Relaxed surfaces of As2Te3 (P31)

Miller indices refer to the conventional cell with roughly a = 7.0 Å, c = 11.1 Å. A slab's termination, or an adsorbate's site, needn't be the most stable one. Unless it was free, the lattice is the bulk crystal's, which may come from another functional.

A (0001) slab (6 As and 9 Te atoms), relaxed in r2SCAN+rVV10 with the first 5 atoms held:
15
Lattice="6.9657 0 0 -3.4828 6.0325 0 0 0 22.8746" pbc="T T F"
Te 2.286 1.326 10.793
Te -1.129 3.284 10.844
Te 2.366 5.377 10.774
As 3.484 3.315 12.101
As 0.018 5.353 12.066
Te -0.029 1.342 6.931
Te 3.447 3.099 6.968
Te 0.197 5.245 6.961
As 4.698 1.219 8.305
As 1.194 3.224 8.302
Te 0.706 2.463 14.183
Te 4.45 1.012 14.723
Te -2.432 4.975 14.765
As 2.108 1.06 15.924
As -1.209 2.958 15.931

A (11-25) slab (36 As and 54 Te atoms), relaxed in r2SCAN+rVV10 with the first 30 atoms held:
90
Lattice="12.0649 0 0 -6.0325 20.5612 0 0 0 24.0657" pbc="T T F"
As 1.358 7.137 10.833
As 3.371 0.291 10.879
As 7.392 0.337 10.867
As 9.373 7.132 10.871
As -0.68 14.015 10.889
As 3.315 14.019 10.851
Te -0.665 5.45 11.258
Te 3.39 5.491 11.343
Te 1.326 12.309 11.321
Te -2.748 12.394 11.315
Te -0.639 19.154 11.338
Te 3.413 19.256 11.32
Te 7.327 5.468 11.352
Te 5.377 12.367 11.38
Te -4.716 19.219 11.357
As 9.404 3.241 12.731
As 1.359 3.287 12.719
As 3.341 10.081 12.723
As 7.391 10.087 12.685
As -2.718 16.968 12.703
As 5.353 16.965 12.741
Te 5.368 8.4 13.11
Te 11.426 1.542 13.19
Te 3.413 1.645 13.172
Te 7.349 1.608 13.209
Te 1.295 8.417 13.204
Te 9.422 8.44 13.195
Te -0.656 15.317 13.232
Te 3.284 15.344 13.167
Te 7.358 15.259 13.173
As 3.397 7.973 7.345
As -2.644 14.868 7.329
As 9.307 0.949 7.377
As 1.303 1.114 7.523
As 1.347 15.121 7.513
Te 7.513 13.112 7.63
Te 5.352 19.842 7.636
As -0.667 8.288 7.711
Te -0.563 13.29 7.725
Te 5.266 6.235 7.802
Te 1.386 19.873 7.829
Te 1.317 6.434 7.929
Te 3.329 13.534 7.989
Te 9.411 6.669 8.059
Te -2.684 20.208 8.073
As 3.571 4.374 8.939
As -2.98 11.335 8.864
As 7.529 4.081 9.12
As 5.232 11.115 9.073
As -4.619 17.921 9.079
As 3.316 17.913 9.064
Te 5.426 2.478 9.184
Te 7.265 9.441 9.184
Te 3.121 9.537 9.484
Te 5.473 16.204 9.563
Te -2.491 16.288 9.571
Te 9.498 2.377 9.672
Te 1.186 2.492 9.726
Te 1.257 16.316 9.855
Te -0.66 9.407 10.016
As -2.583 12.928 14.501
As 3.223 19.841 14.523
As -0.625 19.855 14.453
As 3.465 6.071 14.633
As 7.28 6.082 14.561
As 1.34 12.956 14.554
Te 7.326 11.424 14.942
Te 1.252 4.685 15.008
Te 3.404 11.391 15.025
Te -2.633 18.267 15.034
Te 5.441 18.415 14.988
Te 9.344 4.547 15.063
Te 1.284 18.249 15.319
Te 5.384 4.455 15.47
Te -0.636 11.424 15.5
As 7.299 15.844 15.849
As 3.26 2.108 15.89
As 11.432 2.121 15.888
As 1.3 8.894 15.92
As 9.41 8.957 15.888
As 3.421 15.878 15.872
Te -0.69 7.432 16.695
Te -2.867 14.27 16.728
Te 5.36 14.381 16.713
Te 5.133 0.549 16.797
Te 1.302 0.646 16.758
Te 9.491 0.611 16.77
Te 7.528 7.385 16.813
Te 1.552 14.323 16.814
Te 3.202 7.391 16.881
